Relaxed surfaces of BaSrSi2N4 (Cmc21)

Miller indices refer to the conventional cell with roughly a = 5.5 Å, b = 11.2 Å, c = 7.4 Å. A slab's termination, or an adsorbate's site, needn't be the most stable one. Unless it was free, the lattice is the bulk crystal's, which may come from another functional.

A (010) slab (4 Ba, 16 N, 8 Si and 4 Sr atoms), relaxed in r2SCAN+rVV10:
32
Lattice="5.5513 0 0 0 7.4154 0 0 0 25.1344" pbc="T T F"
Ba 0 7.039 7.865
Sr 2.776 4.076 8.19
N 1.396 1.873 8.637
N 4.155 1.873 8.637
N 0 4.393 8.642
N 2.776 6.714 8.614
Si 2.776 1.004 9.134
Si 0 2.702 9.158
Si 0 4.764 10.377
Si 2.776 6.366 10.355
N 2.776 0.62 10.878
N 0 3.075 10.914
N 1.38 5.584 10.966
N 4.171 5.584 10.966
Sr 0 0.505 11.612
Ba 2.776 3.165 11.67
Sr 0 4.213 13.522
Ba 2.776 6.872 13.465
N 1.38 1.876 14.168
N 4.171 1.876 14.168
N 0 6.783 14.22
N 2.776 4.328 14.256
Si 0 1.056 14.758
Si 2.776 2.659 14.78
Si 2.776 4.712 16
Si 0 6.41 15.976
N 0 0.685 16.493
N 2.776 3.006 16.521
N 1.396 5.58 16.498
N 4.155 5.58 16.498
Sr 2.776 0.368 16.945
Ba 0 3.332 17.269

A (010) slab (6 Ba, 24 N, 12 Si and 6 Sr atoms), relaxed in r2SCAN+rVV10 with the first 20 atoms held:
48
Lattice="5.5513 0 0 0 7.4154 0 0 0 30.722" pbc="T T F"
Sr 0 0.454 11.614
Ba 2.776 3.201 11.647
Sr 0 4.162 13.52
Ba 2.776 6.909 13.488
N 1.376 1.888 14.195
N 4.175 1.888 14.195
N 2.776 4.34 14.244
N 0 6.77 14.19
Si 0 1.046 14.761
Si 2.776 2.667 14.803
Si 0 6.374 15.919
Si 2.776 4.754 15.961
N 0 0.632 16.478
N 2.776 3.062 16.532
N 1.4 5.595 16.527
N 4.151 5.595 16.527
Sr 2.776 0.454 17.202
Ba 0 3.201 17.234
Sr 2.776 4.162 19.108
Ba 0 6.909 19.075
Ba 0 7.046 7.862
Sr 2.776 4.08 8.177
N 1.397 1.879 8.632
N 4.154 1.879 8.632
N 0 4.395 8.636
N 2.776 6.722 8.609
Si 2.776 1.011 9.132
Si 0 2.704 9.157
Si 0 4.766 10.37
Si 2.776 6.376 10.35
N 2.776 0.627 10.877
N 0 3.079 10.912
N 1.38 5.59 10.955
N 4.172 5.59 10.955
N 1.396 1.882 19.768
N 4.155 1.882 19.768
N 0 4.335 19.845
N 2.776 6.787 19.81
Si 2.776 1.059 20.352
Si 0 2.668 20.372
Si 0 4.719 21.59
Si 2.776 6.412 21.565
N 2.776 0.688 22.086
N 0 3.014 22.113
N 1.379 5.586 22.09
N 4.172 5.586 22.09
Sr 0 0.373 22.545
Ba 2.776 3.338 22.86
